Relaxed structures from a DFT study of interstitial F next to interstitial O in Si (Fd-3m)

They can include metastable forms, forms that only their symmetry keeps from distorting, and reference structures, such as a clean host or a free molecule. Many lattices were held, and may come from another functional. Learned potentials proposed many of the starting structures, and made any amorphous part.

A supercell with the defect (1 F, 1 O and 216 Si atoms, charge -1), relaxed in r2SCAN:
218
Lattice="16.3327 0 0 0 0 16.3327 0 -16.3327 0" pbc="T T T"
Si 0.679 -15.651 0.684
Si 6.122 -15.653 0.68
Si 11.556 -15.648 0.702
Si 3.403 -12.935 0.679
Si 8.844 -12.93 0.685
Si 14.285 -12.917 0.702
Si 0.685 -10.183 0.688
Si 6.124 -10.209 0.68
Si 11.568 -10.206 0.685
Si 3.404 -7.485 0.672
Si 8.848 -7.486 0.679
Si 14.292 -7.483 0.679
Si 0.681 -4.762 0.676
Si 6.123 -4.766 0.672
Si 11.572 -4.765 0.679
Si 3.4 -2.042 0.676
Si 8.82 -2.046 0.687
Si 14.29 -2.041 0.684
Si 4.764 -14.293 2.041
Si 15.65 -14.29 2.047
Si 2.041 -11.565 2.03
Si 7.484 -11.569 2.044
Si 4.764 -8.847 2.037
Si 10.208 -8.845 2.044
Si 15.649 -8.847 2.04
Si 2.044 -6.128 2.032
Si 7.487 -6.125 2.037
Si 12.932 -6.125 2.041
Si 4.767 -3.404 2.033
Si 10.202 -3.402 2.028
Si 15.655 -3.404 2.041
Si 2.043 -0.683 2.042
Si 7.486 -0.678 2.04
Si 12.93 -0.679 2.047
Si 10.201 -14.285 2.058
Si 12.924 -11.562 2.058
Si 3.405 -15.653 3.401
Si 8.843 -15.655 3.41
Si 14.301 -15.663 3.413
Si 0.684 -12.92 3.393
Si 6.125 -12.934 3.405
Si 11.572 -12.934 3.418
Si 3.408 -10.218 3.395
Si 8.849 -10.211 3.404
Si 14.293 -10.205 3.41
Si 0.686 -7.505 3.383
Si 6.129 -7.491 3.397
Si 11.573 -7.487 3.404
Si 3.411 -4.773 3.392
Si 8.856 -4.769 3.395
Si 14.291 -4.767 3.401
Si 0.683 -2.045 3.404
Si 6.144 -2.047 3.382
Si 11.557 -2.045 3.391
Si 2.038 -14.281 4.749
Si 15.658 -6.159 4.73
Si 12.918 -3.4 4.746
Si 4.799 -0.686 4.73
Si 7.485 -14.292 4.77
Si 12.938 -14.299 4.775
Si 4.766 -11.573 4.764
Si 10.209 -11.57 4.77
Si 15.653 -11.572 4.765
Si 2.047 -8.862 4.751
Si 7.489 -8.85 4.762
Si 12.931 -8.845 4.77
Si 4.772 -6.133 4.757
Si 10.213 -6.127 4.764
Si 2.056 -3.416 4.751
Si 7.5 -3.407 4.751
Si 10.211 -0.681 4.765
Si 15.662 -0.69 4.776
Si 0.72 -15.654 6.121
Si 6.122 -15.655 6.129
Si 11.577 -15.666 6.138
Si 3.4 -12.932 6.122
Si 8.851 -12.935 6.13
Si 14.304 -12.939 6.137
Si 0.682 -10.21 6.124
Si 6.135 -10.22 6.121
Si 11.573 -10.212 6.13
Si 3.421 -7.517 6.11
Si 8.858 -7.496 6.121
Si 14.293 -7.483 6.129
Si 0.716 -4.845 6.072
Si 6.155 -4.782 6.11
Si 11.571 -4.762 6.122
Si 3.484 -2.076 6.072
Si 14.29 -2.081 6.118
Si 8.848 -2.043 6.124
Si 15.659 -3.538 7.394
Si 2.179 -0.688 7.394
Si 4.76 -14.288 7.493
Si 10.213 -14.294 7.49
Si 15.662 -14.301 7.499
Si 2.043 -11.57 7.487
Si 7.492 -11.573 7.488
Si 12.933 -11.574 7.49
Si 4.78 -8.865 7.482
Si 10.212 -8.852 7.488
Si 15.654 -8.848 7.486
Si 2.075 -6.163 7.471
Si 7.504 -6.14 7.482
Si 12.927 -6.12 7.494
Si 4.801 -3.435 7.471
Si 10.209 -3.403 7.486
Si 7.487 -0.683 7.486
Si 12.942 -0.691 7.498
F 15.847 -0.875 7.912
Si 0.727 -2.089 8.581
Si 8.846 -15.652 8.85
Si 0.675 -12.924 8.849
Si 6.125 -12.928 8.847
Si 3.404 -10.21 8.847
Si 8.852 -10.214 8.847
Si 14.291 -10.207 8.849
Si 0.685 -7.488 8.844
Si 6.157 -7.519 8.842
Si 11.566 -7.487 8.847
Si 3.48 -4.842 8.823
Si 8.849 -4.766 8.846
Si 6.126 -2.047 8.844
Si 11.562 -2.036 8.848
Si 3.411 -15.66 8.856
Si 14.271 -15.633 8.889
Si 11.555 -12.917 8.859
Si 14.298 -4.772 8.857
Si 2.092 -3.452 10.049
O 0.222 -1.588 10.072
Si 2.015 -14.298 10.213
Si 7.482 -14.291 10.209
Si 12.904 -14.265 10.225
Si 4.761 -11.571 10.211
Si 10.202 -11.563 10.213
Si 15.649 -11.566 10.216
Si 7.503 -8.863 10.21
Si 2.044 -8.847 10.207
Si 12.931 -8.843 10.209
Si 4.81 -6.17 10.201
Si 10.21 -6.122 10.21
Si 15.663 -6.124 10.212
Si 7.487 -3.404 10.208
Si 12.936 -3.375 10.214
Si 4.764 -0.69 10.212
Si 10.205 -0.677 10.215
Si 15.443 -0.475 10.56
Si 0.708 -4.716 11.504
Si 3.355 -2.069 11.504
Si 6.122 -15.656 11.569
Si 11.541 -15.63 11.588
Si 3.394 -12.939 11.565
Si 8.833 -12.921 11.573
Si 14.269 -12.903 11.587
Si 0.679 -10.205 11.573
Si 6.12 -10.205 11.57
Si 11.559 -10.195 11.572
Si 3.401 -7.48 11.567
Si 8.844 -7.481 11.57
Si 14.295 -7.483 11.568
Si 6.119 -4.762 11.567
Si 11.576 -4.756 11.566
Si 8.844 -2.041 11.572
Si 0.647 -15.508 11.716
Si 14.144 -2.01 11.717
Si 4.759 -14.295 12.929
Si 10.184 -14.276 12.943
Si 2.039 -11.567 12.933
Si 7.476 -11.563 12.933
Si 12.915 -11.545 12.942
Si 4.759 -8.841 12.929
Si 10.203 -8.837 12.933
Si 15.652 -8.842 12.933
Si 2.025 -6.095 12.901
Si 7.481 -6.12 12.929
Si 12.935 -6.119 12.929
Si 4.735 -3.385 12.9
Si 10.206 -3.4 12.933
Si 15.65 -3.385 12.906
Si 2.024 -0.679 12.906
Si 7.482 -0.68 12.933
Si 15.613 -14.186 13.034
Si 12.825 -0.642 13.034
Si 3.394 -15.667 14.28
Si 8.834 -15.65 14.302
Si 14.267 -15.63 14.331
Si 6.118 -12.93 14.291
Si 11.56 -12.921 14.299
Si 3.402 -10.206 14.29
Si 8.843 -10.205 14.292
Si 14.288 -10.195 14.301
Si 0.684 -7.469 14.276
Si 6.122 -7.483 14.289
Si 11.569 -7.48 14.29
Si 3.395 -4.756 14.275
Si 8.844 -4.764 14.29
Si 14.305 -4.755 14.28
Si 0.671 -2.033 14.283
Si 6.107 -2.045 14.276
Si 0.678 -12.873 14.353
Si 11.511 -2.04 14.353
Si 2.039 -8.835 15.639
Si 4.757 -6.118 15.64
Si 15.652 -6.122 15.648
Si 2.036 -3.396 15.641
Si 7.474 -3.4 15.639
Si 4.762 -0.68 15.649
Si 2.041 -14.294 15.651
Si 7.478 -14.287 15.656
Si 12.911 -14.272 15.682
Si 4.761 -11.569 15.651
Si 10.203 -11.563 15.658
Si 15.643 -11.532 15.691
Si 7.483 -8.844 15.652
Si 12.926 -8.839 15.655
Si 10.208 -6.122 15.651
Si 12.933 -3.402 15.651
Si 10.172 -0.672 15.691
Si 15.648 -0.676 15.655
